Relaxed surfaces of Ba2Ru7O18 (P-1)

Miller indices refer to the conventional cell with roughly a = 6.8 Å, b = 7.2 Å, c = 7.5 Å, alpha = 93.3°, beta = 93.8°, gamma = 115.9°. A slab's termination, or an adsorbate's site, needn't be the most stable one. Unless it was free, the lattice is the bulk crystal's, which may come from another functional.

A (01-1) slab (12 Ba, 108 O and 42 Ru atoms), relaxed in r2SCAN:
162
Lattice="9.8881 0 0 4.3082 12.8477 0 0 0 32.7355" pbc="T T F"
O 7.841 3.952 7.931
O 9.996 10.376 7.931
O 6.326 6.168 9.039
O 8.48 12.592 9.039
Ba 10.192 3.236 9.185
Ba 12.346 9.659 9.185
O 5.336 3.726 9.49
Ru 7.11 4.445 9.463
O 7.49 10.15 9.49
Ru 9.265 10.869 9.463
O 3.056 2.229 9.898
O 8.814 5.372 9.936
O 5.211 8.653 9.898
O 10.968 11.796 9.936
O 7.919 2.88 10.348
Ru 3.781 3.97 10.346
O 10.073 9.304 10.348
Ru 5.935 10.393 10.346
O 1.997 4.698 10.478
O 4.151 11.122 10.478
Ru 3.631 0.567 10.62
O 4.058 6.064 10.614
Ru 5.785 6.99 10.62
O 6.212 12.488 10.614
O 5.445 1.232 11.106
O 7.599 7.656 11.106
Ru 0.141 0.001 11.392
O 6.726 5.288 11.37
Ru 2.295 6.425 11.392
O 8.88 11.712 11.37
O 10.159 1.928 11.529
O 12.314 8.352 11.529
Ru 8.565 5.968 11.71
Ru 10.719 12.392 11.71
O 8.147 0.491 11.793
O 10.301 6.915 11.793
O 4.24 3.693 12.128
O 6.394 10.117 12.128
Ru 8.388 2.542 12.176
Ru 10.543 8.966 12.176
O 3.329 1.166 12.496
O 9.103 4.303 12.456
O 5.484 7.589 12.496
O 11.257 10.727 12.456
Ru 5.001 2.052 12.879
O 6.71 2.81 12.881
Ru 7.155 8.476 12.879
O 8.864 9.234 12.881
O 2.734 5.931 13.109
O 4.888 12.355 13.109
O 5.795 0.282 13.487
O 7.949 6.706 13.487
Ba 1.71 3.348 13.6
Ba 3.864 9.772 13.6
O 9.07 2.031 14.061
Ba 5.404 5.354 14.127
O 11.224 8.455 14.061
Ba 7.558 11.778 14.127
O 4.414 2.731 14.568
O 6.568 9.154 14.568
O 10.293 5.913 14.722
O 12.448 12.337 14.722
Ru 9.814 0.245 14.765
Ru 11.968 6.669 14.765
O 1.617 1.189 15.119
O 7.908 4.438 15.105
O 3.771 7.613 15.119
O 10.062 10.862 15.105
Ru 8.563 6.189 15.376
Ru 10.717 12.613 15.376
O 2.921 5.067 15.518
O 5.075 11.491 15.518
O 6.745 1.79 15.731
O 8.899 8.213 15.731
Ru 8.443 2.754 15.798
Ru 10.597 9.178 15.798
O 4.681 0.355 15.979
O 6.835 6.779 15.979
O 10.313 3.436 16.188
O 12.467 9.86 16.188
Ru 4.914 2.274 16.368
Ru 7.068 8.698 16.368
O 9.403 1.112 16.547
O 11.557 7.535 16.547
O 5.147 4.193 16.757
O 7.301 10.617 16.757
Ru 1.385 1.794 16.938
Ru 3.539 8.217 16.938
O 3.083 2.758 17.005
O 5.237 9.182 17.005
O 9.061 5.904 17.218
O 11.215 12.328 17.218
Ru 3.419 4.782 17.359
Ru 5.573 11.206 17.359
O 1.92 0.109 17.631
O 8.21 3.358 17.616
O 4.074 6.533 17.631
O 10.364 9.782 17.616
Ru 9.902 4.303 17.971
O 11.576 5.058 18.014
Ru 12.056 10.727 17.971
O 13.73 11.482 18.014
O 5.414 1.817 18.167
O 7.568 8.241 18.167
Ba 6.577 5.617 18.608
Ba 8.732 12.041 18.608
O 10.646 2.516 18.674
O 12.8 8.94 18.674
Ba 8.117 1.2 19.136
Ba 10.272 7.624 19.136
O 4.032 4.266 19.248
O 6.186 10.689 19.248
O 9.247 5.04 19.626
O 11.401 11.464 19.626
O 3.118 1.737 19.855
Ru 4.827 2.496 19.857
O 5.272 8.161 19.855
Ru 6.981 8.919 19.857
O 6.498 3.382 20.24
O 8.652 9.806 20.24
O 0.724 0.245 20.279
O 2.878 6.669 20.279
O 5.588 0.855 20.608
Ru 1.439 2.005 20.559
O 7.742 7.278 20.608
Ru 3.593 8.429 20.559
O 1.681 4.057 20.942
O 3.835 10.481 20.942
Ru 3.416 5.003 21.026
Ru 5.571 11.427 21.026
O 9.556 2.62 21.207
O 11.71 9.044 21.207
Ru 9.687 4.547 21.344
Ru 11.841 10.971 21.344
O 5.256 5.683 21.365
O 7.41 12.107 21.365
O 4.383 3.315 21.63
O 6.537 9.739 21.63
Ru 6.196 3.981 22.116
O 7.923 4.907 22.122
Ru 8.35 10.405 22.116
O 10.077 11.331 22.122
O 9.985 6.273 22.257
O 12.139 12.697 22.257
Ru 6.046 0.578 22.389
O 1.909 1.667 22.387
Ru 8.2 7.002 22.389
O 4.063 8.091 22.387
O 6.771 2.319 22.837
O 3.167 5.599 22.799
O 8.925 8.743 22.837
O 5.322 12.023 22.799
O 4.492 0.822 23.245
O 6.646 7.246 23.245
Ru 2.717 0.102 23.273
Ru 4.871 6.526 23.273
Ba 9.524 1.312 23.551
Ba 11.678 7.736 23.551
O 5.656 4.804 23.696
O 7.81 11.228 23.696
O 1.986 0.595 24.805
O 4.14 7.019 24.805
